Relaxed structures: P41212 SiO2(101) on I-42d AgGaS2(110)

2 cells of SiO2(101) on 2 of AgGaS2(110), with [10-1] along [1-10]; the film is strained by +4.1% and −4.1% in the plane and −0.5% along its normal. The learned potential PET-MAD placed the film on the substrate, for up to three pairs of terminations. DFT then relaxed up to 6 Å on each side of the interface, with the rest of the substrate held and the rest of the film rigid, and the same atoms of each slab alone.

The interface (22 Ag, 22 Ga, 80 O, 44 S and 40 Si atoms), relaxed in r2SCAN+rVV10:
208
Lattice="5.0131 6.375 0 -8.1069 6.375 0 0 0 56" pbc="T T F"
S -3.71 5.71 7.201
S 2.85 5.71 7.201
S 0.042 2.32 7.855
S -1.504 8.695 7.855
Ag -4.293 3.533 8.174
Ag 2.267 3.533 8.174
Ga -2.009 6.538 8.229
Ga 4.551 6.538 8.229
Ag -4.603 6.259 9.507
Ag 1.957 6.259 9.507
S -0.564 5.521 9.619
S -2.111 11.896 9.619
Ga -0.791 3.246 9.745
Ga -2.338 9.621 9.745
S -2.923 2.438 9.965
S -4.47 8.813 9.965
S 0.32 2.533 11.63
S -1.227 8.908 11.63
Ag -0.022 0.018 11.806
Ga 2.497 3.181 11.79
Ag -1.569 6.393 11.806
Ga 0.95 9.556 11.79
S -3.934 5.462 11.902
S 2.626 5.462 11.902
S -4.682 8.645 13.657
S 1.878 8.645 13.657
Ag -0.773 3.188 13.811
Ga -4.827 6.375 13.811
Ga 1.733 6.375 13.811
Ag -2.32 9.562 13.811
S -6.999 5.699 13.964
S -0.439 5.699 13.964
S -3.719 5.699 15.685
S 2.841 5.699 15.685
Ga 0 0 15.838
Ag -4.053 3.188 15.838
Ag 2.506 3.188 15.838
Ga -1.547 6.375 15.838
S 0.145 2.27 15.992
S -1.402 8.645 15.992
S -0.629 5.457 17.712
S -2.175 11.832 17.712
Ga -0.773 3.188 17.866
Ag -4.827 6.375 17.866
Ag 1.733 6.375 17.866
Ga -2.32 9.562 17.866
S -2.945 2.511 18.02
S -4.492 8.886 18.02
S 0.335 2.511 19.74
S -1.212 8.886 19.74
Ag 0 0 19.893
Ga -4.053 3.188 19.893
Ga 2.506 3.188 19.893
Ag -1.547 6.375 19.893
S -3.908 5.457 20.047
S 2.651 5.457 20.047
S -4.682 8.645 21.767
S 1.878 8.645 21.767
Ag -0.773 3.188 21.921
Ga -4.827 6.375 21.921
Ga 1.733 6.375 21.921
Ag -2.32 9.562 21.921
S -6.999 5.699 22.074
S -0.439 5.699 22.074
Ag 2.602 3.438 23.819
S -3.714 5.68 23.763
S 0.364 2.18 23.901
S 2.727 5.906 23.924
Ga -3.134 12.679 23.937
Ga -1.549 6.381 23.96
Ag 0.962 9.532 23.994
S -1.412 8.643 24.302
Ga -0.574 2.99 25.73
S -0.759 5.319 25.837
Ag -4.863 6.557 25.819
S -2.201 11.834 25.832
S -4.569 9.073 26.048
S -2.764 2.503 26.098
Ga -2.353 9.577 26.217
Ag 1.431 6.498 26.393
Ga -2.618 4.384 27.412
Ag 4.409 6.313 27.642
S 0.244 2.307 27.692
Ga 2.331 3.008 27.932
S -4.585 5.127 27.91
Ag -3.126 7.032 28.086
S -1.378 8.655 28.203
S 2.376 5.271 28.537
O -1.374 4.714 28.717
O -5.018 8.319 29.192
O -6.87 6.436 30.019
O -2.707 2.959 30.085
Si -1.555 4.102 30.173
Si -1.667 9.076 30.336
Si -5.594 7.389 30.359
Si 2.385 5.789 30.641
O -2.566 10.384 30.646
O -0.201 3.367 30.682
O -4.45 6.369 30.861
O 1.397 7.041 30.869
O -0.172 9.209 30.941
O 3.906 6.115 31.049
O -2.335 7.844 31.136
Si 1.327 8.642 31.149
Si -2.68 11.935 31.106
O -2.025 5.23 31.254
O -6.124 8.368 31.54
O 1.909 4.594 31.59
Si -3.02 6.449 31.592
Si 1.014 3.258 31.718
O -3.154 2.628 32.639
O -7.142 5.779 32.617
O 0.415 3.134 33.197
O -3.399 6.382 33.156
O 0.48 7.43 34.113
O -3.576 10.625 34.112
Si 1.693 8.485 34.163
Si -2.355 11.674 34.151
O 3.036 7.719 34.649
O -1.018 10.906 34.649
Si 0.592 3.758 34.653
Si -3.461 6.946 34.653
O -0.345 5.071 34.759
O -4.399 8.258 34.759
O 2.128 4.047 35.063
O -1.925 7.235 35.063
O -3.705 3.318 35.175
O -7.759 6.505 35.175
Si -0.429 6.631 35.171
Si -4.483 9.819 35.171
Si -0.713 1.253 35.653
O 0.029 2.679 35.703
Si -4.766 4.44 35.653
O -4.025 5.867 35.703
O 0.163 6.862 36.661
O -3.89 10.049 36.661
O 3.802 7.316 37.158
O -0.251 10.504 37.158
O -1.237 5.247 38.114
O -5.29 8.435 38.114
Si -0.023 6.301 38.165
Si -4.077 9.489 38.165
Si -1.127 1.571 38.648
Si -5.181 4.759 38.648
O 1.316 5.532 38.644
O -2.737 8.719 38.644
O -2.065 2.884 38.754
O -6.118 6.071 38.754
O 0.409 1.86 39.058
O -3.645 5.048 39.058
Si -2.149 4.444 39.166
O -0.412 7.506 39.169
Si -6.202 7.632 39.166
O -4.465 10.693 39.169
Si 2.58 5.441 39.648
Si -1.473 8.629 39.648
O 3.322 6.867 39.698
O -0.731 10.055 39.698
O -1.556 4.675 40.656
O -5.61 7.862 40.656
O 2.083 5.129 41.153
O -1.971 8.317 41.153
O -2.956 3.06 42.109
O -7.01 6.248 42.109
Si -1.743 4.114 42.16
Si -5.796 7.302 42.16
O -0.403 3.345 42.638
Si 2.166 5.759 42.643
O -4.457 6.532 42.638
Si -1.887 8.947 42.643
O 1.228 7.072 42.749
O -2.825 10.259 42.749
O 3.702 6.048 43.053
O -0.351 9.236 43.053
O -2.132 5.319 43.164
O -6.185 8.507 43.164
Si 1.144 8.632 43.161
Si -2.909 11.82 43.161
Si 0.853 3.248 43.646
Si -3.2 6.436 43.646
O 1.599 4.68 43.716
O -2.455 7.867 43.716
O 1.76 8.86 44.615
O -2.294 12.047 44.615
O 0.38 2.922 45.17
O -3.674 6.109 45.17
Si 1.832 8.3 46.122
Si -2.221 11.488 46.122
O 0.607 7.151 46.188
O -3.446 10.338 46.188
O 3.218 7.549 46.33
O -0.836 10.736 46.33
Si 0.498 3.314 46.729
Si -3.555 6.502 46.729
Si -0.519 6.277 46.772
Si -4.573 9.464 46.772
O 2.101 3.672 46.982
O -0.297 4.745 46.965
O -1.953 6.859 46.982
O -4.351 7.932 46.965
O -3.572 3.111 47.093
O -7.625 6.299 47.093
Si -0.818 0.807 47.652
Si -4.871 3.994 47.652
O -0.028 2.293 47.801
O -4.082 5.48 47.801
O 3.407 6.535 48.8
O -0.646 9.722 48.8

The strained slab of P41212 SiO2(101) alone (80 O and 40 Si atoms), relaxed in r2SCAN+rVV10:
120
Lattice="5.0131 6.375 0 -8.1069 6.375 0 0 0 33.6" pbc="T T F"
O -0.688 5.275 7.162
O -4.683 8.435 7.17
O -2.57 3.225 7.933
O -6.616 6.412 7.926
Si -1.258 4.268 8.169
Si -5.297 7.444 8.169
O -0.174 3.098 8.677
O 4.054 5.889 8.656
O -4.235 6.261 8.693
O 1.721 7.136 8.717
O -0.01 9.065 8.653
O -2.334 10.324 8.714
Si 2.51 5.802 8.83
Si -1.557 8.981 8.818
Si 1.58 8.765 8.953
Si -2.463 11.953 8.951
O 1.89 4.541 9.464
O -1.888 5.074 9.519
O -2.177 7.726 9.465
O -5.945 8.267 9.502
Si 1.101 3.071 9.62
Si -2.953 6.251 9.627
O -3.152 2.627 10.533
O -7.198 5.814 10.533
O 0.522 3.085 11.125
O -3.535 6.269 11.129
O 0.468 7.427 12.021
O -3.586 10.616 12.021
Si 1.684 8.486 12.064
Si -2.369 11.673 12.063
Si 0.578 3.748 12.567
Si -3.475 6.935 12.567
O 3.022 7.708 12.562
O -1.032 10.896 12.562
O -0.359 5.06 12.672
O -4.413 8.248 12.672
O 2.114 4.037 12.977
O -1.939 7.224 12.977
O -3.719 3.307 13.088
O -7.773 6.495 13.088
Si -0.444 6.621 13.085
Si -4.497 9.808 13.085
Si -0.727 1.242 13.566
O 0.015 2.669 13.617
Si -4.78 4.43 13.566
O -4.039 5.856 13.617
O 0.149 6.851 14.574
O -3.904 10.039 14.574
O 3.788 7.306 15.072
O -0.265 10.493 15.072
O -1.251 5.237 16.028
O -5.304 8.424 16.028
Si -0.038 6.29 16.078
Si -4.091 9.478 16.078
Si -1.141 1.561 16.561
Si -5.195 4.748 16.561
O 1.302 5.521 16.557
O -2.751 8.709 16.557
O -2.079 2.873 16.667
O -6.133 6.061 16.667
O 0.395 1.85 16.972
O -3.659 5.037 16.972
Si -2.163 4.434 17.079
O -0.426 7.495 17.083
Si -6.217 7.621 17.079
O -4.479 10.683 17.083
Si 2.566 5.431 17.561
O 3.308 6.857 17.611
Si -1.487 8.618 17.561
O -0.745 10.044 17.611
O -1.571 4.665 18.569
O -5.624 7.852 18.569
O 2.068 5.119 19.066
O -1.985 8.306 19.066
O -2.97 3.05 20.023
O -7.024 6.237 20.023
Si -1.757 4.104 20.073
Si -5.811 7.291 20.073
O -0.418 3.334 20.552
Si 2.152 5.749 20.556
O -4.471 6.522 20.552
Si -1.902 8.936 20.556
O 1.214 7.061 20.662
O -2.839 10.249 20.662
O 3.688 6.038 20.966
O -0.365 9.226 20.966
O -2.146 5.308 21.078
O -6.199 8.496 21.078
Si 1.13 8.622 21.074
Si -2.923 11.809 21.074
Si 0.839 3.238 21.56
O 1.584 4.669 21.63
Si -3.214 6.425 21.56
O -2.469 7.857 21.63
O 1.745 8.849 22.529
O -2.308 12.037 22.529
O 0.365 2.911 23.084
O -3.688 6.099 23.084
Si 1.818 8.29 24.036
Si -2.235 11.477 24.036
O 0.593 7.141 24.102
O -3.46 10.328 24.102
O 3.204 7.538 24.243
O -0.85 10.726 24.243
Si 0.484 3.304 24.642
Si -3.569 6.491 24.642
Si -0.534 6.266 24.686
Si -4.587 9.454 24.686
O 2.087 3.661 24.896
O -0.311 4.734 24.879
O -1.967 6.849 24.896
O -4.365 7.922 24.879
O -3.586 3.101 25.006
O -7.639 6.288 25.006
Si -0.832 0.796 25.566
Si -4.885 3.984 25.566
O -0.043 2.282 25.715
O -4.096 5.47 25.715
O 3.393 6.524 26.714
O -0.661 9.712 26.714
